Relaxed structures: Fm-3m BaF2(110) on Ia-3d Y3Al5O12(110)

4 cells of BaF2(110) on 1 of Y3Al5O12(110), with [1-11] along [1-1-1]; the film is strained by −2.7% and −2.7% in the plane and +2.5% along its normal. The learned potential PET-MAD placed the film on the substrate, for up to three pairs of terminations. DFT then relaxed up to 6 Å on each side of the interface, with the rest of the substrate held and the rest of the film rigid, and the same atoms of each slab alone.

The interface (50 Al, 36 Ba, 72 F, 120 O and 30 Y atoms), relaxed in r2SCAN+rVV10:
308
Lattice="10.3752 0 0 -3.4584 9.7819 0 0 0 56" pbc="T T F"
O 2.892 2.296 7.605
O 6.025 1.923 7.704
Y 6.268 4.743 7.959
O -0.396 4.885 8.314
Al 4.393 2.214 8.371
O 2.365 5.058 8.382
Y 1.126 3.179 8.473
O 9.148 1.067 8.6
Al 7.525 1.707 8.693
O 2.607 8.514 8.712
Y 0.945 6.583 8.799
O 4.731 6.338 8.941
Al 4.174 7.964 9.007
O 7.617 3.453 9.143
O 4.798 3.785 9.133
O 7.456 6.003 9.052
O 1.243 1.221 9.687
Al -1.569 4.86 9.737
O 0.262 8.615 9.677
Al 3.474 4.933 9.812
Al 10.16 0.236 9.892
Al 1.756 9.605 9.931
O 5.304 8.722 10.062
O 6.725 1.007 10.154
O 4.188 1.4 10.161
O 2.338 3.563 10.499
O -0.522 6.25 10.562
Al 2.487 1.818 10.723
O -0.543 3.616 10.691
O 2.372 6.262 10.668
Y 6.206 6.728 10.797
Al -0.863 7.964 10.827
O -2.572 8.49 10.755
Y 6.189 3.144 10.958
O 4.669 4.9 11.371
O 7.504 4.935 11.4
O 9.819 0.797 11.607
O 2.14 9.021 11.622
Y 0.882 4.869 11.909
Y 7.756 0.021 12.041
Al 9.49 2.49 11.967
Al 2.604 7.348 12.016
O 2.281 1.379 12.45
O 7.802 2.295 12.438
O 4.287 7.559 12.421
O -0.493 8.421 12.54
Y 4.281 0.581 13.049
O 5.27 2.787 13.018
Al 4.314 4.298 12.986
Al 7.79 5.514 13.022
O 6.797 6.979 13.048
Y -2.606 9.163 12.97
O 0.138 3.12 13.247
O 1.591 6.662 13.247
O 2.621 3.998 13.39
O -0.892 5.784 13.39
O 6.45 0.593 13.911
O 5.654 9.189 13.911
Al 1.729 2.446 14.079
Al 6.917 2.446 14.079
Al 0 7.336 14.079
Al 5.188 7.336 14.079
O 7.383 4.298 14.247
O 4.721 5.483 14.247
O 0.837 0.893 14.768
O 0.892 8.889 14.768
O 3.321 1.771 14.911
O -1.592 8.011 14.911
Al 9.511 0.611 15.138
O 8.508 2.062 15.079
Y -0.865 4.28 15.138
Y 2.594 5.502 15.138
O 3.596 7.72 15.079
Al 2.594 9.171 15.138
O 1.263 3.517 15.599
O 0.467 6.264 15.599
O 6.025 2.625 15.767
O 6.08 7.157 15.767
Y 2.594 0 16.197
Al 4.323 2.446 16.197
Y 6.052 4.891 16.197
Al -2.594 7.336 16.197
O 3.925 4.11 16.626
O 8.18 5.672 16.626
O 9.209 0.083 16.794
O 2.895 9.699 16.794
Y 7.781 1.834 17.256
Al 0.865 3.057 17.256
O -0.837 3.518 17.314
O 2.567 6.264 17.314
Al 0.865 6.725 17.256
Y 4.323 7.948 17.256
O 4.021 1.276 17.483
O -2.292 8.506 17.483
O 1.166 1.358 17.625
O 0.563 8.424 17.625
O 7.054 3.833 18.146
O 5.05 5.949 18.146
Al 0 0 18.314
Al 5.188 0 18.314
Al -1.729 4.891 18.314
Al 3.458 4.891 18.314
O 1.867 3.833 18.482
O -0.138 5.949 18.482
O 6.354 1.358 19.003
O 5.751 8.424 19.003
O 9.209 1.276 19.146
O 2.895 8.506 19.146
O 4.35 3.518 19.314
O 7.754 6.264 19.314
Y 2.594 1.834 19.373
Al 6.052 3.057 19.373
Al 6.052 6.725 19.373
Y -0.865 7.948 19.373
O 4.021 0.083 19.835
O -2.292 9.699 19.835
O -1.263 4.11 20.003
O 2.992 5.672 20.003
Y 7.781 0 20.432
Al -0.865 2.446 20.432
Y 0.865 4.891 20.432
Al 2.594 7.336 20.432
O 0.837 2.625 20.861
O 0.892 7.157 20.861
O 6.45 3.517 21.029
O 5.654 6.264 21.029
Al 4.323 0.611 21.491
Y 4.323 4.28 21.491
Y 7.781 5.502 21.491
Al -2.594 9.171 21.491
O 3.321 2.062 21.55
O -1.592 7.72 21.55
O 8.508 1.771 21.718
O 3.596 8.011 21.718
O 6.025 0.893 21.861
O 6.08 8.889 21.861
O 2.196 4.298 22.382
O -0.467 5.483 22.382
Al 1.729 2.446 22.55
Al 6.917 2.446 22.55
Al 0 7.336 22.55
Al 5.188 7.336 22.55
O 1.263 0.593 22.718
O 0.467 9.189 22.718
O 4.288 5.791 23.217
O 7.832 4 23.253
O 5.321 3.12 23.357
O 6.78 6.663 23.373
Y 9.505 0.63 23.604
O 0.141 2.83 23.597
Al -0.837 4.302 23.648
Al 2.579 5.519 23.597
O 1.591 6.974 23.605
Y 2.584 9.139 23.602
O 7.374 1.382 24.051
O 4.718 8.427 24.076
O 2.614 2.247 24.238
O -0.914 7.542 24.218
Al 4.31 2.46 24.641
Y 6.085 4.872 24.64
Y -0.877 9.761 24.611
Al -2.59 7.332 24.654
O 4.677 0.783 25.074
O -3.008 8.992 25.116
O 2.329 4.896 25.212
O -0.527 4.83 25.317
Al 7.76 1.885 25.682
Al 4.322 7.908 25.713
O 9.445 1.345 25.811
Y 0.911 3.104 25.816
O 2.638 8.443 25.831
O 4.693 3.596 25.926
O 7.504 6.169 25.948
O 4.717 6.236 25.982
Y 0.981 6.65 25.988
O 7.485 3.548 26.112
Al 5.141 0.045 26.7
O 1.604 1.004 26.668
Al 3.53 4.926 26.703
O 0.146 8.775 26.707
O 6.717 1.066 26.845
Al -1.686 4.902 26.831
Al -3.446 9.774 26.769
O 5.311 8.638 27.008
O 2.528 3.377 27.399
O 2.337 6.041 27.519
O -0.709 6.354 27.601
O -0.515 3.67 27.672
Al 2.757 1.717 27.772
Y 6.198 6.563 27.791
Al -0.956 8.039 27.837
O 4.426 1.294 27.914
Y 5.982 3.2 27.921
O -2.634 8.479 27.871
O 4.712 4.957 28.226
O 7.492 4.898 28.296
O 9.782 0.872 28.417
Y 7.69 0.051 28.491
F 2.25 8.944 28.503
Al 9.262 2.515 28.772
O 7.594 2.163 29.225
F 2.279 1.498 29.477
Ba 2.491 4.659 29.557
F -0.612 8.456 29.569
F 6.68 7.032 30.058
Ba -1.461 5.524 30.247
Ba -3.004 9.479 30.235
F 4.817 3.078 30.314
F -0.415 2.904 30.361
Ba 4.828 0.575 30.472
F 0.924 6.336 30.647
F 4.303 9.524 30.685
Ba 8.657 1.637 32.543
Ba 5.283 4.195 32.628
F 7.913 4.159 32.554
F 1.022 1.455 32.657
F 6.054 1.658 32.692
F 2.653 4.185 32.652
F -0.883 6.559 32.843
F 6.322 9 32.813
F 0.919 9.12 32.767
F 4.352 6.549 32.897
Ba 1.827 6.624 32.915
Ba -1.573 8.935 33.244
F 7.923 0.529 34.913
F -0.802 2.8 34.87
Ba 1.812 2.935 34.853
F 4.433 2.999 34.908
Ba 5.346 0.555 35.003
Ba -1.672 5.232 34.967
F 6.128 5.287 34.964
F 0.948 5.379 35.022
Ba 5.25 7.791 34.954
F 2.731 0.503 35.14
F 2.635 7.858 35.078
F -2.511 7.716 35.174
F 0.976 1.718 37.24
F 6.118 1.655 37.24
Ba 8.735 1.686 37.24
F 2.659 4.101 37.24
Ba 5.276 4.131 37.24
F 7.893 4.164 37.24
F -0.799 6.546 37.24
Ba 1.818 6.577 37.24
F 4.434 6.609 37.24
Ba -1.641 9.022 37.24
F 6.118 8.992 37.24
F 0.976 9.055 37.24
F 2.659 0.433 39.471
Ba 5.276 0.463 39.471
F 7.893 0.496 39.472
F -0.799 2.878 39.471
Ba 1.818 2.909 39.471
F 4.434 2.941 39.472
F 6.118 5.324 39.471
Ba -1.641 5.354 39.471
F 0.976 5.387 39.472
F -2.483 7.832 39.472
F 2.659 7.769 39.471
Ba 5.276 7.8 39.471
F 0.976 1.718 41.703
F 6.118 1.655 41.703
Ba 8.735 1.686 41.703
F 2.659 4.101 41.703
Ba 5.276 4.131 41.703
F 7.893 4.164 41.703
F -0.799 6.546 41.703
Ba 1.818 6.577 41.703
F 4.434 6.609 41.703
Ba -1.641 9.022 41.703
F 6.118 8.992 41.703
F 0.976 9.055 41.703
Ba 5.276 0.463 43.927
Ba 1.818 2.909 43.927
Ba -1.641 5.354 43.927
Ba 5.276 7.8 43.927
F 2.658 0.43 43.953
F 7.896 0.502 43.953
F -0.801 2.876 43.953
F 4.438 2.947 43.953
F 6.116 5.321 43.953
F 0.98 5.393 43.953
F -2.479 7.838 43.953
F 2.658 7.767 43.953
F 6.112 1.648 46.169
F 0.983 1.729 46.172
Ba 8.735 1.686 46.235
F 2.654 4.094 46.169
Ba 5.276 4.132 46.235
F 7.9 4.175 46.172
F -0.804 6.539 46.169
Ba 1.818 6.577 46.235
F 4.441 6.62 46.172
Ba -1.641 9.023 46.235
F 6.112 8.985 46.169
F 0.983 9.066 46.172
Ba 5.277 0.463 48.296
Ba 1.818 2.908 48.296
Ba -1.64 5.354 48.296
Ba 5.277 7.799 48.296
F 7.839 0.419 48.37
F 2.714 0.507 48.38
F 4.381 2.865 48.37
F -0.745 2.952 48.38
F 0.922 5.31 48.37
F 6.172 5.398 48.38
F -2.536 7.756 48.37
F 2.714 7.843 48.38

The strained slab of Fm-3m BaF2(110) alone (36 Ba and 72 F atoms), relaxed in r2SCAN+rVV10:
108
Lattice="10.3752 0 0 -3.4584 9.7819 0 0 0 32" pbc="T T F"
F 7.84 0.42 7.101
F 2.715 0.508 7.092
F 4.382 2.866 7.101
F -0.743 2.954 7.092
F 0.924 5.311 7.101
F 6.173 5.399 7.092
F -2.535 7.757 7.101
F 2.715 7.845 7.092
Ba 5.278 0.464 7.175
Ba 1.82 2.91 7.175
Ba -1.639 5.355 7.175
Ba 5.278 7.801 7.175
Ba 8.736 1.688 9.236
Ba 5.277 4.133 9.236
Ba 1.819 6.579 9.236
Ba -1.64 9.024 9.236
F 6.114 1.65 9.301
F 0.984 1.731 9.299
F 2.655 4.095 9.301
F 7.901 4.176 9.299
F -0.803 6.541 9.301
F 4.442 6.622 9.299
F 6.114 8.986 9.301
F 0.984 9.067 9.299
F 2.659 0.431 11.518
Ba 5.277 0.464 11.543
F 7.898 0.503 11.518
F -0.8 2.877 11.518
Ba 1.819 2.91 11.543
F 4.439 2.948 11.518
F 6.117 5.322 11.518
Ba -1.639 5.355 11.543
F 0.981 5.394 11.518
F -2.478 7.839 11.518
F 2.659 7.768 11.518
Ba 5.277 7.801 11.543
F 0.977 1.72 13.768
F 6.119 1.657 13.768
Ba 8.736 1.687 13.768
F 2.661 4.102 13.768
Ba 5.278 4.133 13.768
F 7.894 4.165 13.768
F -0.798 6.547 13.768
Ba 1.819 6.578 13.768
F 4.436 6.611 13.768
Ba -1.639 9.023 13.768
F 6.119 8.993 13.768
F 0.977 9.056 13.768
F 2.661 0.434 16
Ba 5.278 0.464 15.999
F 7.894 0.497 16
F -0.798 2.879 16
Ba 1.819 2.91 15.999
F 4.436 2.942 16
F 6.119 5.325 16
Ba -1.639 5.355 15.999
F 0.977 5.388 16
F -2.481 7.833 16
F 2.661 7.77 16
Ba 5.278 7.801 15.999
F 0.977 1.72 18.232
F 6.119 1.657 18.231
Ba 8.736 1.687 18.231
F 2.661 4.102 18.231
Ba 5.278 4.133 18.231
F 7.894 4.165 18.232
F -0.798 6.547 18.231
Ba 1.819 6.578 18.231
F 4.436 6.611 18.232
Ba -1.639 9.023 18.231
F 6.119 8.993 18.231
F 0.977 9.056 18.232
F 2.659 0.431 20.482
Ba 5.277 0.464 20.456
F 7.898 0.503 20.481
F -0.799 2.877 20.482
Ba 1.819 2.91 20.456
F 4.439 2.948 20.481
F 6.117 5.322 20.482
Ba -1.64 5.355 20.456
F 0.981 5.394 20.481
F -2.478 7.839 20.481
F 2.659 7.768 20.482
Ba 5.277 7.801 20.456
F 6.114 1.649 22.698
F 0.984 1.73 22.7
F 2.655 4.095 22.698
F 7.901 4.176 22.7
F -0.803 6.54 22.698
F 4.442 6.621 22.7
F 6.114 8.986 22.698
F 0.984 9.067 22.7
Ba 8.736 1.688 22.763
Ba 5.277 4.133 22.763
Ba 1.819 6.579 22.763
Ba -1.64 9.024 22.763
Ba 5.278 0.464 24.824
Ba 1.82 2.909 24.824
Ba -1.639 5.355 24.824
Ba 5.278 7.8 24.824
F 7.84 0.42 24.898
F 2.715 0.508 24.908
F 4.382 2.866 24.898
F -0.743 2.953 24.908
F 0.924 5.311 24.898
F 6.173 5.399 24.908
F -2.535 7.757 24.898
F 2.715 7.844 24.908
